Relaxed structures: In0.3125Ga0.6875As0.375Sb0.625/In0.5625Al0.4375As0.125Sb0.875 on InAs(001)

Each layer is strained to the substrate's lattice, and an alloy is one quasirandom cell.

Bulk In0.5625Al0.4375As0.125Sb0.875, strained in its (001) plane (7 Al, 2 As, 9 In and 14 Sb atoms), relaxed in r2SCAN+rVV10:
32
Lattice="8.6069 0 0 0 8.6069 0 0 0 13.0522" pbc="T T T"
In 4.27 4.194 0.685
In 4.196 0.125 0.768
Al 0.038 4.268 0.768
In 0.11 0.05 0.858
Sb 6.52 4.285 2.3
Sb 6.431 0.016 2.431
Sb 2.091 4.195 2.408
As 2.176 0.113 2.508
Al 2.147 2.079 3.993
In 2.151 6.514 3.991
In 6.467 2.199 4.119
In 6.454 6.405 4.089
Sb 0.132 2.224 5.695
Sb 4.179 2.229 5.682
Sb 0.026 6.386 5.812
Sb 4.274 6.373 5.787
In 4.268 0.03 7.382
In 0.029 0.053 7.406
Al 0.045 4.252 7.388
Al 4.254 4.267 7.367
Sb 6.439 4.178 8.898
Sb 2.164 4.27 9.006
Sb 6.445 0.117 9.082
Sb 2.154 0.02 9.178
Al 2.135 6.407 10.581
In 6.486 6.413 10.596
Al 2.242 2.191 10.681
Al 6.352 2.189 10.692
As 4.285 2.15 12.082
Sb 0.005 2.23 12.153
Sb 4.204 6.473 12.178
Sb 0.114 6.389 12.27

A superlattice of the two layers (9 Al, 14 As, 18 Ga, 21 In and 34 Sb atoms), relaxed in r2SCAN:
96
Lattice="8.6069 0 0 0 8.6069 0 0 0 37.7458" pbc="T T T"
Ga 0.112 0.024 0.816
Ga 4.193 0.066 0.759
Ga 4.166 4.229 0.766
Ga 0.131 4.262 0.833
Sb 6.434 0.037 2.207
As 2.174 0.1 2.213
Sb 6.412 4.261 2.225
As 2.186 4.19 2.26
Ga 2.179 2.122 3.691
In 2.24 6.47 3.654
Ga 6.331 6.471 3.683
Ga 6.435 2.13 3.806
As 0.02 2.144 5.056
As 4.295 2.056 5.147
Sb 8.49 6.447 5.155
As 4.396 6.548 5.191
Ga 4.344 0.004 6.613
In 4.344 4.296 6.616
In 8.572 0.121 6.736
In 8.563 4.167 6.739
Sb 2.279 8.556 8.255
Sb 6.329 0.049 8.399
Sb 2.188 4.368 8.352
Sb 6.406 4.257 8.501
Ga 2.18 6.487 9.876
Ga 6.43 6.483 9.942
In 2.273 2.133 9.977
Ga 6.307 2.127 10.053
Sb 0.036 6.482 11.443
Sb 8.528 2.136 11.5
Sb 4.271 6.466 11.497
As 4.362 2.147 11.567
Ga 0.075 0.006 13.026
Ga 4.247 0.111 12.978
Ga 4.251 4.2 12.957
Ga 0.06 4.307 12.999
As 2.171 4.193 14.332
As 2.168 0.127 14.363
Sb 6.453 0.006 14.496
Sb 6.438 4.314 14.503
In 2.235 6.455 15.749
Ga 2.138 2.17 15.821
Ga 6.485 2.148 16.033
Ga 6.349 6.478 16.028
As 4.251 2.135 17.23
As 0.069 2.206 17.322
Sb 8.595 6.406 17.426
As 4.302 6.495 17.381
Al 0.048 4.16 18.833
In 4.271 4.266 18.785
In 4.203 0.066 18.908
In 0.12 0.129 18.99
Sb 6.538 4.25 20.399
Sb 2.085 4.209 20.509
Sb 6.442 0.028 20.574
As 2.181 0.102 20.648
Al 2.165 2.09 22.108
In 2.127 6.506 22.134
In 6.491 6.384 22.194
In 6.447 2.206 22.269
Sb 0.14 2.231 23.819
Sb 4.166 2.232 23.838
Sb 4.291 6.366 23.896
Sb 0.023 6.383 23.975
In 4.269 0.015 25.523
Al 0.051 4.244 25.539
Al 4.255 4.278 25.511
In 0.033 0.067 25.554
Sb 6.44 4.176 27.045
Sb 6.445 0.12 27.236
Sb 2.169 4.271 27.163
Sb 2.159 0.018 27.34
In 6.488 6.409 28.748
Al 6.35 2.195 28.848
Al 2.137 6.402 28.75
Al 2.246 2.194 28.85
As 4.293 2.163 30.258
Sb 8.606 2.241 30.325
Sb 0.11 6.376 30.435
Sb 4.212 6.462 30.35
In 4.282 4.196 31.942
In 4.209 0.125 31.985
Al 0.028 4.272 32.014
In 0.097 0.044 32.064
Sb 6.526 4.3 33.591
As 2.169 0.119 33.698
Sb 2.085 4.188 33.655
Sb 6.436 8.603 33.668
Al 2.122 2.053 35.222
In 2.164 6.536 35.196
In 6.491 2.172 35.369
In 6.447 6.424 35.401
Sb 4.173 2.148 36.892
Sb 0.136 2.136 36.987
Sb 0.082 6.453 37.069
Sb 4.224 6.451 37.071
